Relaxed crystal structures

ScRh2Al3 (P6/mmm), relaxed in r2SCAN:
{"group": "P6/mmm", "cell": {"a": 9.063, "c": 4.117}, "sites": [["Sc", "1a", 0, 0, 0], ["Sc", "2d", "1/3", "2/3", 0.5], ["Rh", "6l", 0.184, 0.368, 0], ["Al", "3f", 0.5, 0, 0], ["Al", "6k", 0.2996, 0, 0.5]]}

NiRh2Al3 (P4/mmm), relaxed in r2SCAN:
{"group": "P4/mmm", "cell": {"a": 2.96, "c": 8.73}, "sites": [["Ni", "1a", 0, 0, 0], ["Rh", "2g", 0, 0, 0.3281], ["Al", "2h", 0.5, 0.5, 0.1564], ["Al", "1d", 0.5, 0.5, 0.5]]}

Sc2RhAl3 (P63/mmc), relaxed in r2SCAN:
{"group": "P6_3/mmc", "cell": {"a": 5.31, "c": 8.419}, "sites": [["Sc", "4f", "1/3", "2/3", 0.0572], ["Rh", "2a", 0, 0, 0], ["Al", "6h", 0.8338, 0.6676, 0.25]]}

Sc2Al3Si (Amm2), relaxed in r2SCAN:
{"group": "Amm2", "cell": {"a": 3.763, "b": 4.116, "c": 14.085}, "sites": [["Sc", "2a", 0, 0, 0.108], ["Sc", "2b", 0.5, 0, 0.9323], ["Al", "2a", 0, 0, 0.7588], ["Al", "2b", 0.5, 0, 0.2769], ["Si", "2a", 0, 0, 0.4648], ["Al", "2b", 0.5, 0, 0.5947]]}

Sc2Al3Si (Pmma), relaxed in r2SCAN:
{"group": "Pmma", "cell": {"a": 3.641, "b": 4.207, "c": 14.181}, "sites": [["Sc", "2e", 0.25, 0, 0.09], ["Si", "2f", 0.25, 0.5, 0.9401], ["Al", "2f", 0.25, 0.5, 0.243], ["Al", "2e", 0.25, 0, 0.7346], ["Sc", "2f", 0.25, 0.5, 0.5877], ["Al", "2e", 0.25, 0, 0.4266]]}

Sc2NiAl3 (P63/mmc), relaxed in r2SCAN:
{"group": "P6_3/mmc", "cell": {"a": 5.29, "c": 8.227}, "sites": [["Sc", "4f", "1/3", "2/3", 0.0616], ["Ni", "2a", 0, 0, 0], ["Al", "6h", 0.8344, 0.6688, 0.25]]}

Sc2RhAl3 (R-3m), relaxed in r2SCAN:
{"group": "R-3m", "cell": {"a": 5.3, "c": 12.652}, "sites": [["Sc", "6c", 0, 0, 0.3738], ["Rh", "3a", 0, 0, 0], ["Al", "9d", 0.5, 0, 0.5]]}
